Relaxed structures: P63/mmc Ti2AlC(0001) on P63/mmc Ti2GaC(0001)

1 cell of Ti2AlC(0001) on 1 of Ti2GaC(0001), with [1-210] along [11-20]; the film is strained by +0.4% and +0.4% in the plane and −0.2% along its normal. The learned potential PET-MAD placed the film on the substrate, for up to three pairs of terminations. DFT then relaxed up to 6 Å on each side of the interface, with the rest of the substrate held and the rest of the film rigid, and the same atoms of each slab alone.

The slab of P63/mmc Ti2GaC(0001) alone (2 C, 2 Ga and 4 Ti atoms), relaxed in r2SCAN+rVV10:
8
Lattice="3.0644 0 0 -1.5322 2.6538 0 0 0 25.6" pbc="T T F"
Ti 0.001 1.769 7.286
C -1.53 2.653 8.431
Ti 1.535 0.885 9.572
Ga 0 1.769 11.734
Ti 1.534 0.883 13.924
C -1.531 2.652 15.051
Ti 0 1.768 16.213
Ga 1.525 0.888 18.345

The strained slab of P63/mmc Ti2AlC(0001) alone (2 Al, 2 C and 4 Ti atoms), relaxed in r2SCAN+rVV10:
8
Lattice="3.0644 0 0 -1.5322 2.6538 0 0 0 25.6" pbc="T T F"
Ti -0.011 1.765 7.138
C 1.523 2.649 8.253
Ti 1.522 0.88 9.422
Al -0.006 1.762 11.683
Ti 1.527 0.878 13.928
C 1.527 2.647 15.071
Ti -0.005 1.763 16.231
Al 1.53 0.882 18.46

The interface (2 Al, 4 C, 2 Ga and 8 Ti atoms), relaxed in r2SCAN+rVV10:
16
Lattice="3.0644 0 0 -1.5322 2.6538 0 0 0 38.4" pbc="T T F"
Ga 0.001 1.769 6.75
Ti 1.53 0.885 8.876
C 1.53 2.653 10.032
Ti -0.002 1.769 11.173
Ga 1.532 0.885 13.331
Ti 0.018 1.778 15.519
C 0.022 0.008 16.644
Ti 1.555 0.895 17.827
Ti 0.025 1.802 20.347
C 0.024 0.035 21.526
Ti 1.559 0.919 22.656
Al 0.032 1.804 24.936
Ti 1.565 0.92 27.182
C 0.033 0.036 28.325
Ti 0.032 1.805 29.485
Al 1.568 0.924 31.713

The slab of P63/mmc Ti2GaC(0001) alone (2 C, 2 Ga and 4 Ti atoms), relaxed in r2SCAN+rVV10:
8
Lattice="3.0644 0 0 -1.5322 2.6538 0 0 0 25.6" pbc="T T F"
Ga 0.001 1.769 7.29
Ti 1.53 0.885 9.416
C 1.53 2.653 10.573
Ti -0.002 1.769 11.713
Ga 1.532 0.885 13.872
Ti 0.002 1.768 16.046
C -1.53 2.652 17.21
Ti 1.538 0.881 18.326

The interface (2 Al, 4 C, 2 Ga and 8 Ti atoms), relaxed in r2SCAN+rVV10:
16
Lattice="3.0644 0 0 -1.5322 2.6538 0 0 0 38.4" pbc="T T F"
Ga 0.001 1.769 6.9
Ti 1.53 0.885 9.026
C 1.53 2.653 10.183
Ti -0.002 1.769 11.323
Ga 1.532 0.885 13.482
Ti 0.002 1.769 15.654
C -1.53 2.653 16.79
Ti 1.534 0.884 17.936
Al 0.006 1.766 20.194
Ti 1.533 0.884 22.462
C -1.532 2.654 23.601
Ti 0 1.769 24.743
Al 1.53 0.885 27.015
Ti 0.001 1.771 29.27
C 0.002 0.001 30.416
Ti 1.532 0.884 31.558

The strained slab of P63/mmc Ti2AlC(0001) alone (2 Al, 2 C and 4 Ti atoms), relaxed in r2SCAN+rVV10:
8
Lattice="3.0644 0 0 -1.5322 2.6538 0 0 0 25.6" pbc="T T F"
Al 0.006 1.767 7.138
Ti 1.533 0.885 9.353
C 0.001 0 10.512
Ti 0.001 1.77 11.642
Al 1.53 0.885 13.917
Ti 0.002 1.771 16.172
C 0.002 0.001 17.318
Ti 1.533 0.885 18.46
